Relaxed surfaces of Ba2Nd2Fe4O11 (Cmmm)

Miller indices refer to the conventional cell with roughly a = 8.1 Å, b = 15.8 Å, c = 4.0 Å. A slab's termination, or an adsorbate's site, needn't be the most stable one. Unless it was free, the lattice is the bulk crystal's, which may come from another functional.

A (010) slab with OH added as an adsorbate (4 Ba, 8 Fe, 1 H, 4 Nd and 23 O atoms, net moment 1 μB), relaxed in r2SCAN+U with the first 8 atoms held:
40
Lattice="7.8106 0 0 0 7.9894 0 0 0 21.6885" pbc="T T F"
O 1.953 0 6.748
O 5.858 0 6.748
O 1.953 3.994 6.694
O 5.858 3.994 6.694
Ba 3.9 2.028 6.836
Ba 7.806 2.028 6.836
Ba 0.005 5.961 6.836
Ba 3.91 5.961 6.836
Fe 1.952 0.001 8.647
Fe 1.953 3.989 8.645
Fe 5.861 7.987 8.608
Fe 5.857 4.002 8.676
O 3.897 3.837 8.79
O 0.004 4.15 8.794
O 3.8 0.264 8.947
O 1.732 1.842 8.943
O 2.17 6.155 8.95
O 0.101 7.73 8.947
O 6.019 1.887 8.995
O 5.689 6.1 8.99
O 1.951 4.006 10.588
Nd 3.922 2.14 10.736
O 5.854 3.996 10.652
Nd 7.808 5.845 10.75
Nd 7.792 2.184 10.771
Nd 3.91 5.807 10.785
O 7.705 0.032 11.797
O 4.014 7.961 11.797
O 1.981 1.888 12.113
O 1.923 6.121 12.133
O 5.822 1.926 12.297
O 5.895 6.062 12.311
Fe 5.857 0.001 12.436
O 0.019 3.969 12.518
Fe 1.954 3.955 12.489
O 3.885 4.02 12.524
Fe 1.941 0.007 12.614
Fe 5.857 3.996 12.551
O 1.925 0.046 14.449
H 1.897 7.17 14.867

A (010) slab with OH added as an adsorbate (4 Ba, 8 Fe, 1 H, 4 Nd and 23 O atoms, net moment 1 μB), relaxed in r2SCAN+U with the first 8 atoms held:
40
Lattice="7.8106 0 0 0 7.9894 0 0 0 21.6885" pbc="T T F"
O 1.953 0 6.748
O 5.858 0 6.748
O 1.953 3.994 6.694
O 5.858 3.994 6.694
Ba 3.9 2.028 6.836
Ba 7.806 2.028 6.836
Ba 0.005 5.961 6.836
Ba 3.91 5.961 6.836
Fe 1.953 7.985 8.628
Fe 5.858 7.975 8.62
Fe 1.953 4.001 8.656
Fe 5.859 4.008 8.65
O 0.001 3.982 8.811
O 3.906 3.99 8.816
O 1.949 6.045 8.94
O 5.857 1.93 8.963
O 1.958 1.952 8.979
O 5.861 6.044 8.975
O 3.908 0.004 9.072
O 7.809 0.012 9.071
Nd 3.944 2.112 10.617
Nd 7.776 2.113 10.617
O 5.864 3.975 10.647
O 1.949 4.076 10.678
Nd 3.906 5.822 10.692
Nd 7.809 5.821 10.69
O 3.937 7.988 11.856
O 7.782 7.988 11.856
O 1.954 1.823 12.09
O 1.951 6.243 12.116
O 5.858 1.87 12.209
O 5.86 6.083 12.23
Fe 5.86 7.969 12.409
Fe 1.953 0.002 12.485
Fe 1.953 3.761 12.523
Fe 5.859 3.943 12.516
O 3.878 3.963 12.549
O 0.028 3.964 12.559
O 1.957 7.969 14.302
H 1.959 7.061 14.627

A (010) slab with OH added as an adsorbate (4 Ba, 8 Fe, 1 H, 4 Nd and 23 O atoms, net moment 1 μB), relaxed in r2SCAN+U with the first 8 atoms held:
40
Lattice="7.8106 0 0 0 7.9894 0 0 0 21.6885" pbc="T T F"
O 1.953 0 6.748
O 5.858 0 6.748
O 1.953 3.994 6.694
O 5.858 3.994 6.694
Ba 3.9 2.028 6.836
Ba 7.806 2.028 6.836
Ba 0.005 5.961 6.836
Ba 3.91 5.961 6.836
Fe 1.963 4.008 8.647
Fe 1.954 7.976 8.624
Fe 5.855 7.974 8.628
Fe 5.855 4.025 8.659
O 3.913 3.88 8.833
O -0.001 4.085 8.813
O 1.849 1.947 8.942
O 2.066 6.03 8.926
O 3.892 0.145 9.047
O 5.961 1.933 8.974
O 5.739 6.047 8.952
O 0.008 7.874 9.119
Nd 3.912 2.099 10.601
Nd 0.008 2.166 10.589
O 1.922 4.003 10.664
O 5.896 4 10.684
Nd 0.055 5.834 10.687
Nd 3.882 5.815 10.746
O 4.199 7.981 11.788
O 7.658 0.076 11.906
O 1.947 6.356 11.995
O 1.986 1.811 12.109
O 5.85 1.86 12.24
O 5.93 6.205 12.236
Fe 5.878 0.007 12.328
Fe 1.96 3.728 12.516
Fe 5.875 3.831 12.539
O 3.899 3.993 12.548
O 0.027 3.944 12.589
Fe 1.642 0.037 12.755
O 1.575 0.07 14.584
H 1.566 7.215 15.044

A (010) slab with OH added as an adsorbate (4 Ba, 8 Fe, 1 H, 4 Nd and 23 O atoms, net moment 1 μB), relaxed in r2SCAN+U with the first 8 atoms held:
40
Lattice="7.8106 0 0 0 7.9894 0 0 0 21.6885" pbc="T T F"
O 1.953 0 6.748
O 5.858 0 6.748
O 1.953 3.994 6.694
O 5.858 3.994 6.694
Ba 3.9 2.028 6.836
Ba 7.806 2.028 6.836
Ba 0.005 5.961 6.836
Ba 3.91 5.961 6.836
Fe 1.95 3.991 8.627
Fe 5.854 4.002 8.63
Fe 1.953 7.988 8.616
Fe 5.858 7.981 8.616
O 3.817 3.93 8.726
O 0.089 4.039 8.699
O 1.89 1.938 8.887
O 5.913 1.959 8.892
O 5.798 6.021 8.885
O 2.018 6.057 8.858
O 3.911 0.07 9.07
O 7.804 7.925 9.079
O 1.926 4.053 10.493
O 5.889 3.988 10.559
Nd 3.925 2.087 10.669
Nd 7.8 2.101 10.665
Nd 0.022 5.881 10.697
Nd 3.887 5.877 10.707
O 7.74 0.017 11.879
O 3.988 7.98 11.875
O 1.968 1.9 12.047
O 1.945 6.127 12.075
O 5.849 1.913 12.188
O 5.877 6.066 12.204
Fe 1.955 3.903 12.407
O 3.888 3.996 12.412
Fe 5.869 3.986 12.443
Fe 5.862 7.985 12.432
O 0.028 3.973 12.45
Fe 1.938 0.006 12.613
O 1.906 0.079 14.446
H 1.866 7.215 14.888

A (010) slab with OH added as an adsorbate (4 Ba, 8 Fe, 1 H, 4 Nd and 23 O atoms, net moment 1 μB), relaxed in r2SCAN+U with the first 8 atoms held:
40
Lattice="7.8106 0 0 0 7.9894 0 0 0 21.6885" pbc="T T F"
O 1.953 0 6.748
O 5.858 0 6.748
O 1.953 3.994 6.694
O 5.858 3.994 6.694
Ba 3.9 2.028 6.836
Ba 7.806 2.028 6.836
Ba 0.005 5.961 6.836
Ba 3.91 5.961 6.836
Fe 1.966 7.969 8.604
Fe 1.963 3.99 8.677
Fe 5.85 4.063 8.659
Fe 5.849 7.956 8.65
O 3.988 0.264 8.834
O 3.923 3.815 8.802
O 7.799 4.131 8.812
O 6.061 1.786 9.003
O 1.767 1.875 8.977
O 2.126 6.07 8.972
O 5.615 6.111 8.961
O 7.692 7.692 8.962
O 5.872 3.934 10.636
Nd 3.978 2.092 10.702
Nd 0.002 2.178 10.723
O 1.95 3.974 10.658
Nd 0.065 5.796 10.789
Nd 3.891 5.754 10.83
O 4.279 7.929 11.537
O 7.701 0.023 11.803
O 2.019 1.792 12.149
O 1.959 6.262 12.114
O 5.863 1.923 12.349
O 5.948 5.986 12.359
Fe 5.89 7.95 12.441
Fe 1.988 3.727 12.539
O 0.069 3.92 12.529
O 3.891 3.967 12.541
Fe 5.887 3.935 12.567
Fe 1.626 0.005 12.739
O 1.488 0.106 14.566
H 1.546 7.286 15.081

A (010) slab with OH added as an adsorbate (4 Ba, 8 Fe, 1 H, 4 Nd and 23 O atoms, net moment 1 μB), relaxed in r2SCAN+U with the first 8 atoms held:
40
Lattice="7.8106 0 0 0 7.9894 0 0 0 21.6885" pbc="T T F"
O 1.953 0 6.748
O 5.858 0 6.748
O 1.953 3.994 6.694
O 5.858 3.994 6.694
Ba 3.9 2.028 6.836
Ba 7.806 2.028 6.836
Ba 0.005 5.961 6.836
Ba 3.91 5.961 6.836
Fe 1.963 3.995 8.62
Fe 5.861 4.005 8.637
Fe 1.953 7.988 8.615
Fe 5.858 7.984 8.617
O 4.007 3.877 8.738
O 7.709 4.1 8.7
O 5.978 1.921 8.902
O 1.851 1.97 8.874
O 2.06 6.017 8.87
O 5.733 6.055 8.889
O 3.892 0.125 9.061
O 0.016 7.864 9.073
O 1.903 4.007 10.542
O 5.899 3.991 10.517
Nd 0.004 2.12 10.677
Nd 3.913 2.089 10.685
Nd 0.023 5.885 10.696
Nd 3.885 5.886 10.719
O 7.735 0.031 11.884
O 4.008 7.974 11.878
O 1.979 1.888 12.079
O 1.934 6.142 12.084
O 5.842 1.931 12.179
O 5.89 6.064 12.189
Fe 5.865 0.005 12.427
Fe 1.948 3.931 12.423
O 3.901 4.021 12.408
Fe 5.866 3.999 12.433
O 0.005 3.973 12.465
Fe 1.911 0.013 12.638
O 1.852 0.069 14.471
H 1.782 7.209 14.914

A (010) slab with OH added as an adsorbate (4 Ba, 8 Fe, 1 H, 4 Nd and 23 O atoms, net moment 1 μB), relaxed in r2SCAN+U with the first 8 atoms held:
40
Lattice="7.8106 0 0 0 7.9894 0 0 0 21.6885" pbc="T T F"
O 1.953 0 6.748
O 5.858 0 6.748
O 1.953 3.994 6.694
O 5.858 3.994 6.694
Ba 3.9 2.028 6.836
Ba 7.806 2.028 6.836
Ba 0.005 5.961 6.836
Ba 3.91 5.961 6.836
Fe 1.963 4.013 8.65
Fe 1.953 7.974 8.624
Fe 5.853 7.97 8.628
Fe 5.854 4.03 8.663
O 3.913 3.867 8.826
O 7.81 4.097 8.83
O 2.082 6.028 8.929
O 3.891 0.174 9.013
O 1.834 1.948 8.958
O 5.976 1.93 8.984
O 5.724 6.044 8.964
O 0.007 7.855 9.106
Nd 3.913 2.096 10.589
Nd 0.008 2.17 10.586
O 1.944 4.008 10.676
O 5.877 3.988 10.691
Nd 0.063 5.832 10.7
Nd 3.883 5.791 10.762
O 4.225 7.969 11.73
O 7.654 0.076 11.884
O 1.955 6.377 12.01
O 1.997 1.797 12.114
O 5.937 6.194 12.245
O 5.846 1.854 12.271
Fe 5.879 7.987 12.317
Fe 1.966 3.704 12.527
Fe 5.873 3.808 12.548
O 0.029 3.934 12.577
O 3.901 3.997 12.571
Fe 1.605 0.042 12.773
O 1.498 0.122 14.6
H 1.511 7.299 15.111

A (010) slab with O added as an adsorbate (4 Ba, 8 Fe, 4 Nd and 23 O atoms, net moment 2 μB), relaxed in r2SCAN+U with the first 8 atoms held:
39
Lattice="7.8106 0 0 0 7.9894 0 0 0 21.6885" pbc="T T F"
O 1.953 0 6.748
O 5.858 0 6.748
O 1.953 3.994 6.694
O 5.858 3.994 6.694
Ba 3.9 2.028 6.836
Ba 7.806 2.028 6.836
Ba 0.005 5.961 6.836
Ba 3.91 5.961 6.836
Fe 1.952 7.984 8.629
Fe 5.859 7.976 8.622
Fe 1.954 4.001 8.656
Fe 5.858 4.007 8.651
O 0 3.996 8.82
O 3.907 3.978 8.811
O 1.963 6.04 8.944
O 1.945 1.949 8.975
O 5.869 1.93 8.968
O 5.848 6.044 8.977
O 3.908 0.016 9.071
O 7.809 7.982 9.073
Nd 3.946 2.116 10.621
Nd 7.773 2.125 10.628
O 1.961 4.044 10.681
O 5.85 3.975 10.65
Nd 3.914 5.825 10.69
Nd 7.803 5.827 10.688
O 7.771 0.008 11.859
O 3.957 7.988 11.852
O 1.959 1.807 12.101
O 1.948 6.256 12.102
O 5.858 1.883 12.224
O 5.865 6.081 12.23
Fe 5.855 7.975 12.41
Fe 1.94 0.007 12.504
Fe 1.957 3.8 12.534
O 0.035 3.964 12.544
Fe 5.856 3.951 12.524
O 3.874 3.97 12.564
O 1.965 0.033 14.254

A (010) slab with O added as an adsorbate (4 Ba, 8 Fe, 4 Nd and 23 O atoms, net moment 2 μB), relaxed in r2SCAN+U with the first 8 atoms held:
39
Lattice="7.8106 0 0 0 7.9894 0 0 0 21.6885" pbc="T T F"
O 1.953 0 6.748
O 5.858 0 6.748
O 1.953 3.994 6.694
O 5.858 3.994 6.694
Ba 3.9 2.028 6.836
Ba 7.806 2.028 6.836
Ba 0.005 5.961 6.836
Ba 3.91 5.961 6.836
Fe 1.954 7.976 8.632
Fe 5.857 7.975 8.628
Fe 1.953 4.017 8.651
Fe 5.855 4.008 8.654
O 0.001 3.968 8.789
O 5.845 1.932 8.944
O 3.902 3.995 8.854
O 1.936 6.041 8.914
O 5.872 6.038 8.929
O 1.962 1.939 8.956
O 7.809 0.014 9.145
O 3.911 7.976 9.129
Nd 0.009 2.131 10.588
Nd 3.888 2.109 10.616
O 1.89 4.043 10.667
O 5.922 3.987 10.653
Nd 3.885 5.846 10.712
Nd 7.81 5.831 10.683
O 3.722 0.03 11.938
O 0.075 0.031 11.979
O 1.934 1.869 12.077
O 1.937 6.239 12.059
O 5.832 6.246 12.103
O 5.835 1.82 12.162
Fe 6.09 0.012 12.538
Fe 1.935 3.786 12.521
Fe 5.863 3.825 12.501
O 3.904 3.966 12.505
Fe 2.023 7.984 12.516
O 7.798 3.974 12.602
O 2.015 0.037 14.125

A (010) slab with O added as an adsorbate (4 Ba, 8 Fe, 4 Nd and 23 O atoms), relaxed in r2SCAN+U with the first 8 atoms held:
39
Lattice="7.8106 0 0 0 7.9894 0 0 0 21.6885" pbc="T T F"
O 1.953 0 6.748
O 5.858 0 6.748
O 1.953 3.994 6.694
O 5.858 3.994 6.694
Ba 3.9 2.028 6.836
Ba 7.806 2.028 6.836
Ba 0.005 5.961 6.836
Ba 3.91 5.961 6.836
Fe 1.953 7.975 8.625
Fe 5.853 7.975 8.629
Fe 1.961 4.011 8.651
Fe 5.856 4.018 8.659
O 3.912 3.931 8.833
O 0 4.04 8.817
O 2.014 6.03 8.928
O 3.893 0.09 9.034
O 1.899 1.949 8.962
O 5.916 1.936 8.981
O 5.795 6.043 8.963
O 0.005 7.931 9.11
Nd 3.913 2.114 10.6
Nd 0.008 2.156 10.588
O 1.936 4.012 10.674
O 5.888 3.998 10.681
Nd 0.033 5.816 10.687
Nd 3.9 5.81 10.733
O 4.207 0 11.746
O 7.674 0.052 11.885
O 1.951 6.328 12.031
O 1.968 1.808 12.12
O 5.873 1.857 12.235
O 5.912 6.197 12.196
Fe 5.885 0 12.305
Fe 1.957 3.762 12.532
Fe 5.875 3.817 12.542
O 3.905 3.978 12.531
O 0.021 3.958 12.564
Fe 1.713 0.022 12.674
O 1.905 7.92 14.283

A (010) slab with O added as an adsorbate (4 Ba, 8 Fe, 4 Nd and 23 O atoms, net moment 2 μB), relaxed in r2SCAN+U with the first 8 atoms held:
39
Lattice="7.8106 0 0 0 7.9894 0 0 0 21.6885" pbc="T T F"
O 1.953 0 6.748
O 5.858 0 6.748
O 1.953 3.994 6.694
O 5.858 3.994 6.694
Ba 3.9 2.028 6.836
Ba 7.806 2.028 6.836
Ba 0.005 5.961 6.836
Ba 3.91 5.961 6.836
Fe 5.857 3.986 8.614
Fe 1.958 7.982 8.607
Fe 1.937 3.986 8.672
O 0.078 4.219 8.724
Fe 5.846 7.965 8.677
O 6.039 2.02 8.761
O 1.675 1.953 8.927
O 3.801 3.767 8.852
O 2.228 6.043 8.878
O 5.669 5.955 8.924
O 3.845 0.251 8.986
O 0.074 7.74 9.073
O 5.87 0.206 10.634
Nd 7.686 1.968 10.632
O 5.93 3.859 10.646
O 1.813 4.121 10.555
Nd 4.107 1.972 10.68
Nd 3.931 5.814 10.734
Nd 7.716 5.863 10.695
O 2.007 1.803 11.975
O 1.89 6.241 12.024
O 3.746 7.916 12.132
O 0.14 0.055 12.19
Fe 1.934 3.731 12.384
O 3.827 3.998 12.41
O 5.891 6.012 12.357
Fe 1.946 7.976 12.373
Fe 5.87 7.967 12.466
O 5.776 1.929 12.591
O 0.06 3.903 12.565
Fe 5.888 3.904 12.563

A (010) slab with O added as an adsorbate (4 Ba, 8 Fe, 4 Nd and 23 O atoms), relaxed in r2SCAN+U with the first 8 atoms held:
39
Lattice="7.8106 0 0 0 7.9894 0 0 0 21.6885" pbc="T T F"
O 1.953 0 6.748
O 5.858 0 6.748
O 1.953 3.994 6.694
O 5.858 3.994 6.694
Ba 3.9 2.028 6.836
Ba 7.806 2.028 6.836
Ba 0.005 5.961 6.836
Ba 3.91 5.961 6.836
Fe 1.965 0.006 8.648
Fe 5.86 3.993 8.629
Fe 1.942 3.923 8.672
Fe 5.838 7.974 8.665
O 6.039 2 8.755
O 0.013 4.205 8.817
O 3.773 0.294 8.938
O 3.885 3.828 8.887
O 1.711 1.891 8.966
O 5.686 6.01 8.951
O 2.204 6.19 8.977
O 0.163 7.776 9.049
O 5.872 0.253 10.594
O 1.895 4.143 10.627
Nd 4.091 2.021 10.696
Nd 7.665 2.003 10.666
O 5.898 3.847 10.703
Nd 7.748 5.812 10.729
Nd 3.946 5.743 10.78
O 1.997 1.811 12.013
O 0.151 0.034 12.128
O 1.911 6.221 12.117
O 3.747 7.927 12.073
Fe 1.94 3.747 12.446
O 5.888 6.024 12.354
Fe 1.953 7.972 12.367
Fe 5.869 7.963 12.427
O 3.848 3.974 12.505
O 5.804 1.906 12.607
O 0.052 3.912 12.579
Fe 5.884 3.884 12.615

A (010) slab with O added as an adsorbate (4 Ba, 8 Fe, 4 Nd and 23 O atoms), relaxed in r2SCAN+U with the first 8 atoms held:
39
Lattice="7.8106 0 0 0 7.9894 0 0 0 21.6885" pbc="T T F"
O 1.953 0 6.748
O 5.858 0 6.748
O 1.953 3.994 6.694
O 5.858 3.994 6.694
Ba 3.9 2.028 6.836
Ba 7.806 2.028 6.836
Ba 0.005 5.961 6.836
Ba 3.91 5.961 6.836
Fe 1.954 7.975 8.623
Fe 5.853 7.974 8.626
Fe 1.963 4.013 8.652
Fe 5.855 4.021 8.659
O 3.913 3.867 8.828
O -0.001 4.102 8.828
O 2.088 6.029 8.936
O 3.892 0.181 8.999
O 1.831 1.949 8.961
O 5.979 1.934 8.982
O 5.723 6.043 8.966
O 0.006 7.847 9.101
Nd 3.917 2.101 10.593
Nd 0.008 2.172 10.602
O 1.945 4.007 10.683
O 5.876 3.992 10.689
Nd 0.039 5.827 10.691
Nd 3.904 5.779 10.754
O 4.222 7.964 11.712
O 7.676 0.066 11.883
O 1.944 6.329 12.039
O 1.986 1.8 12.124
O 5.851 1.848 12.249
O 5.936 6.194 12.217
Fe 5.888 7.983 12.302
Fe 1.964 3.744 12.542
Fe 5.874 3.804 12.553
O 0.021 3.928 12.567
O 3.908 3.988 12.556
Fe 1.706 0.02 12.68
O 1.91 7.922 14.288

A (010) slab (4 Ba, 8 Fe, 4 Nd and 22 O atoms), relaxed in r2SCAN+U with the first 8 atoms held:
38
Lattice="7.8106 0 0 0 7.9894 0 0 0 21.6885" pbc="T T F"
O 1.953 0 6.748
O 5.858 0 6.748
O 1.953 3.994 6.694
O 5.858 3.994 6.694
Ba 3.9 2.028 6.836
Ba 7.806 2.028 6.836
Ba 0.005 5.961 6.836
Ba 3.91 5.961 6.836
Fe 1.953 0 8.622
Fe 5.857 0 8.622
Fe 1.953 3.992 8.651
Fe 5.858 3.991 8.651
O 3.907 3.841 8.819
O -0.001 4.149 8.817
O 3.904 0.223 9.029
O 1.782 1.942 8.98
O 6.032 1.939 8.98
O 2.125 6.048 8.976
O 5.686 6.052 8.979
O 0.002 7.769 9.038
Nd 3.901 2.145 10.663
Nd 7.809 2.21 10.702
O 1.95 3.996 10.658
O 5.866 3.997 10.658
Nd 3.903 5.779 10.697
Nd 7.807 5.843 10.654
O 0 0.039 11.824
O 3.903 7.943 11.819
O 1.995 1.865 12.236
O 5.816 1.867 12.237
O 1.911 6.116 12.241
O 5.9 6.116 12.24
Fe 5.852 7.988 12.347
Fe 1.945 7.988 12.351
Fe 1.95 4.008 12.53
Fe 5.858 4.005 12.529
O -0.001 3.955 12.569
O 3.905 4.039 12.557

A (010) slab with O2H added as an adsorbate (4 Ba, 8 Fe, 1 H, 4 Nd and 24 O atoms, net moment 1 μB), relaxed in r2SCAN+U with the first 8 atoms held:
41
Lattice="7.8106 0 0 0 7.9894 0 0 0 21.6885" pbc="T T F"
O 1.953 0 6.748
O 5.858 0 6.748
O 1.953 3.994 6.694
O 5.858 3.994 6.694
Ba 3.9 2.028 6.836
Ba 7.806 2.028 6.836
Ba 0.005 5.961 6.836
Ba 3.91 5.961 6.836
Fe 5.858 0.007 8.62
Fe 5.86 4.008 8.649
Fe 1.952 7.988 8.628
Fe 1.949 3.99 8.663
O 0 3.842 8.788
O 3.902 4.147 8.837
O 6.018 6.051 8.944
O 2.127 1.917 8.987
O 5.688 1.947 9.011
O 1.792 6.042 8.989
O 3.915 7.775 9.024
O 7.802 0.196 9.06
O 5.897 4.021 10.644
Nd 3.92 5.905 10.632
Nd 3.927 2.245 10.709
Nd 7.787 2.177 10.666
O 1.909 3.878 10.664
Nd 7.79 5.853 10.678
O 3.841 0.117 11.872
O 0.027 7.985 11.878
O 2.005 6.071 12.137
O 5.903 1.912 12.221
O 5.794 6.189 12.172
Fe 5.864 0.055 12.406
O 1.788 2.002 12.535
O 3.917 4.002 12.498
Fe 5.862 4.067 12.522
Fe 1.949 4.159 12.521
Fe 1.956 7.905 12.546
O 7.786 4.13 12.569
H 1.374 1.911 13.431
O 1.793 7.92 14.494
O 1.191 1.005 14.929

A (010) slab with O2H added as an adsorbate (4 Ba, 8 Fe, 1 H, 4 Nd and 24 O atoms, net moment 1 μB), relaxed in r2SCAN+U with the first 8 atoms held:
41
Lattice="7.8106 0 0 0 7.9894 0 0 0 21.6885" pbc="T T F"
O 1.953 0 6.748
O 5.858 0 6.748
O 1.953 3.994 6.694
O 5.858 3.994 6.694
Ba 3.9 2.028 6.836
Ba 7.806 2.028 6.836
Ba 0.005 5.961 6.836
Ba 3.91 5.961 6.836
Fe 1.949 0.011 8.622
Fe 5.867 0.013 8.618
Fe 1.946 3.957 8.665
Fe 5.875 3.972 8.669
O 3.902 4.129 8.752
O 0.009 3.842 8.921
O 3.914 7.753 8.938
O 2.124 1.936 8.978
O 5.693 1.957 8.95
O 1.805 6.044 9.013
O 6.025 6.046 8.996
O 7.804 0.18 9.062
Nd 3.889 5.869 10.511
Nd 3.932 2.237 10.692
O 2.105 3.976 10.718
O 5.702 4.03 10.709
Nd 0.028 5.868 10.692
Nd 0.036 2.08 10.793
O 3.755 0.008 11.633
O 0.354 7.919 11.821
O 5.907 1.632 12.1
O 1.997 1.809 12.271
O 2.073 6.085 12.254
O 5.789 6.206 12.272
O 7.799 4.057 12.493
Fe 2.011 7.971 12.522
Fe 2.015 4.145 12.581
Fe 5.823 4.249 12.555
Fe 5.331 7.985 12.649
O 3.947 3.853 12.795
H 3.86 1.624 14.027
O 4.112 0.701 14.232
O 2.859 7.98 14.261

A (010) slab with O2H added as an adsorbate (4 Ba, 8 Fe, 1 H, 4 Nd and 24 O atoms, net moment 1 μB), relaxed in r2SCAN+U with the first 8 atoms held:
41
Lattice="7.8106 0 0 0 7.9894 0 0 0 21.6885" pbc="T T F"
O 1.953 0 6.748
O 5.858 0 6.748
O 1.953 3.994 6.694
O 5.858 3.994 6.694
Ba 3.9 2.028 6.836
Ba 7.806 2.028 6.836
Ba 0.005 5.961 6.836
Ba 3.91 5.961 6.836
Fe 1.945 0.015 8.648
Fe 5.867 0.017 8.605
Fe 1.94 3.918 8.651
Fe 5.878 3.984 8.682
O 3.894 4.148 8.749
O 0.1 0.279 8.907
O 0.011 3.846 8.85
O 3.8 7.724 8.872
O 2.178 1.868 8.963
O 5.683 1.918 8.971
O 6.025 6.118 9.004
O 1.75 6.173 9.01
O 2.055 4.022 10.614
Nd 3.846 5.839 10.607
O 5.733 4.048 10.674
Nd 3.927 2.275 10.751
Nd 0.041 5.882 10.801
Nd 0.024 2.096 10.863
O 3.755 0.035 11.615
O 0.332 7.957 11.732
O 5.875 1.697 12.153
O 1.986 2.022 12.302
O 2.049 5.987 12.257
O 5.777 6.219 12.273
Fe 1.993 4.034 12.549
O 7.759 4.053 12.487
Fe 5.833 4.243 12.548
Fe 2.042 7.988 12.585
Fe 5.342 0.018 12.652
O 3.972 3.922 12.678
H 3.912 1.588 14.079
O 4.163 0.664 14.271
O 2.885 7.96 14.355

A (010) slab with O2H added as an adsorbate (4 Ba, 8 Fe, 1 H, 4 Nd and 24 O atoms, net moment 1 μB), relaxed in r2SCAN+U with the first 8 atoms held:
41
Lattice="7.8106 0 0 0 7.9894 0 0 0 21.6885" pbc="T T F"
O 1.953 0 6.748
O 5.858 0 6.748
O 1.953 3.994 6.694
O 5.858 3.994 6.694
Ba 3.9 2.028 6.836
Ba 7.806 2.028 6.836
Ba 0.005 5.961 6.836
Ba 3.91 5.961 6.836
Fe 1.944 0.012 8.622
Fe 5.866 0.017 8.617
Fe 1.946 3.96 8.664
Fe 5.872 3.975 8.668
O 3.901 4.138 8.752
O 5.68 1.963 8.947
O 0.009 3.84 8.924
O 3.912 7.743 8.929
O 7.8 0.203 9.026
O 2.131 1.939 8.984
O 1.795 6.045 9.016
O 6.031 6.047 9
Nd 3.887 5.875 10.508
Nd 3.933 2.243 10.689
O 2.106 3.983 10.723
O 5.695 4.039 10.713
Nd 0.028 5.849 10.694
Nd 0.045 2.083 10.788
O 3.746 0.014 11.615
O 0.402 7.917 11.748
O 5.92 1.61 12.075
O 2 1.817 12.308
O 2.079 6.08 12.292
O 5.785 6.215 12.285
O 7.794 4.057 12.492
Fe 2.013 7.968 12.532
Fe 2.017 4.139 12.591
Fe 5.82 4.261 12.562
Fe 5.307 0.002 12.656
O 3.953 3.838 12.808
H 3.783 1.673 13.915
O 4.089 0.784 14.199
O 2.888 7.978 14.247
